Relaxed surfaces of TiNb5C6 (C2/m)

Miller indices refer to the conventional cell with roughly a = 5.5 Å, b = 9.4 Å, c = 5.5 Å, beta = 109.5°. A slab's termination, or an adsorbate's site, needn't be the most stable one. Unless it was free, the lattice is the bulk crystal's, which may come from another functional.

A (111) slab (18 C, 15 Nb and 3 Ti atoms), relaxed in RPBE:
36
Lattice="5.4894 0 0 -1.8319 8.181 0 0 0 22.8345" pbc="T T F"
C 5.391 0.037 7.428
C 1.745 4.131 7.401
Nb 0.792 2.079 7.606
Nb 2.624 6.207 7.604
C 4.602 2.823 8.392
C 0.96 6.956 8.408
Ti 3.747 0.779 8.567
Nb 0.082 4.867 8.565
C 1.84 1.629 9.341
Nb 2.832 3.651 9.329
Nb -0.862 7.735 9.35
C 3.646 5.731 9.365
C 4.574 0.411 10.39
C 0.892 4.505 10.399
Nb -0.027 2.44 10.503
Nb 1.829 6.567 10.521
Nb 2.745 1.226 11.417
C 3.668 3.301 11.411
Ti -0.916 5.317 11.417
C -0.01 7.332 11.424
Nb 0.028 0.012 12.331
Nb 1.829 4.066 12.314
C 0.916 2.041 12.445
C 2.766 6.128 12.435
C 3.65 0.823 13.494
Nb 4.52 2.898 13.485
C 0.012 4.902 13.469
Nb 0.826 6.982 13.505
Ti 1.743 1.673 14.268
Nb 3.576 5.766 14.27
C 2.698 3.677 14.426
C -0.944 7.81 14.442
Nb 4.698 0.373 15.229
Nb 1.034 4.426 15.23
C 0.099 2.415 15.406
C 1.913 6.503 15.434

A (111) slab with Cl added as an adsorbate (18 C, 1 Cl, 15 Nb and 3 Ti atoms), relaxed in RPBE with the first 20 atoms held:
37
Lattice="5.4894 0 0 -1.8319 8.181 0 0 0 22.8345" pbc="T T F"
C 5.391 0.037 6.178
C 1.745 4.131 6.151
Nb 0.792 2.079 6.356
Nb 2.624 6.207 6.354
C 4.602 2.823 7.142
C 0.96 6.956 7.158
Ti 3.747 0.779 7.317
Nb 0.082 4.867 7.315
C 1.84 1.629 8.091
Nb 2.832 3.651 8.079
C 3.646 5.731 8.115
Nb -0.862 7.735 8.1
C 4.574 0.411 9.14
C 0.892 4.505 9.149
Nb -0.027 2.44 9.253
Nb 1.829 6.567 9.271
Nb 2.745 1.226 10.167
C 3.668 3.301 10.161
Ti -0.916 5.317 10.167
C -0.01 7.332 10.174
Nb 1.844 4.089 11.074
Nb -1.808 8.169 11.083
C 0.927 2.041 11.181
C 2.776 6.119 11.19
C 3.657 0.819 12.232
Nb 4.521 2.885 12.232
C 0.003 4.91 12.224
Nb 0.864 6.984 12.25
Ti 1.763 1.711 13.009
Nb 3.574 5.715 13.107
C 2.7 3.666 13.191
C -0.934 7.817 13.172
Nb 4.72 0.379 13.971
Nb 0.944 4.443 14.016
C 0.097 2.386 14.09
C 1.912 6.565 14.101
Cl -0.766 5.238 15.672

A (111) slab with Cl added as an adsorbate (18 C, 1 Cl, 15 Nb and 3 Ti atoms), relaxed in RPBE with the first 20 atoms held:
37
Lattice="5.4894 0 0 -1.8319 8.181 0 0 0 22.8345" pbc="T T F"
C 5.391 0.037 6.178
C 1.745 4.131 6.151
Nb 0.792 2.079 6.356
Nb 2.624 6.207 6.354
C 4.602 2.823 7.142
C 0.96 6.956 7.158
Ti 3.747 0.779 7.317
Nb 0.082 4.867 7.315
C 1.84 1.629 8.091
Nb 2.832 3.651 8.079
C 3.646 5.731 8.115
Nb -0.862 7.735 8.1
C 4.574 0.411 9.14
C 0.892 4.505 9.149
Nb -0.027 2.44 9.253
Nb 1.829 6.567 9.271
Nb 2.745 1.226 10.167
C 3.668 3.301 10.161
Ti -0.916 5.317 10.167
C -0.01 7.332 10.174
Nb 0.033 0.025 11.09
Nb 1.831 4.048 11.064
C 0.931 2.03 11.202
C 2.774 6.129 11.177
C 3.64 0.829 12.248
Nb 4.548 2.886 12.227
C 0.015 4.895 12.209
Nb 0.831 6.974 12.259
Nb 3.587 5.798 13.014
Ti 1.752 1.617 13.119
C 2.708 3.687 13.156
C -0.946 7.798 13.207
Nb 4.608 0.402 14.019
Nb 1.046 4.416 13.971
C 0.089 2.457 14.08
C 1.896 6.459 14.109
Cl 2.892 1.177 15.654

A (111) slab with Cl added as an adsorbate (18 C, 1 Cl, 15 Nb and 3 Ti atoms), relaxed in RPBE with the first 20 atoms held:
37
Lattice="5.4894 0 0 -1.8319 8.181 0 0 0 22.8345" pbc="T T F"
C 5.391 0.037 6.178
C 1.745 4.131 6.151
Nb 0.792 2.079 6.356
Nb 2.624 6.207 6.354
C 4.602 2.823 7.142
C 0.96 6.956 7.158
Ti 3.747 0.779 7.317
Nb 0.082 4.867 7.315
C 1.84 1.629 8.091
Nb 2.832 3.651 8.079
C 3.646 5.731 8.115
Nb -0.862 7.735 8.1
C 4.574 0.411 9.14
C 0.892 4.505 9.149
Nb -0.027 2.44 9.253
Nb 1.829 6.567 9.271
Nb 2.745 1.226 10.167
C 3.668 3.301 10.161
Ti -0.916 5.317 10.167
C -0.01 7.332 10.174
Nb 0.012 0.007 11.098
Nb 1.836 4.07 11.058
C 0.924 2.033 11.187
C 2.774 6.126 11.18
Nb 4.523 2.855 12.238
C 0.023 4.892 12.201
C 3.649 0.827 12.281
Nb 0.861 7.005 12.288
Ti 1.748 1.647 13.025
Nb 3.591 5.778 13.021
C 2.708 3.672 13.157
C -0.935 7.806 13.229
Nb 1.038 4.408 13.962
Nb 4.699 0.402 14.108
C 0.127 2.445 14.071
C 1.9 6.425 14.085
Cl 4.084 0.585 16.397
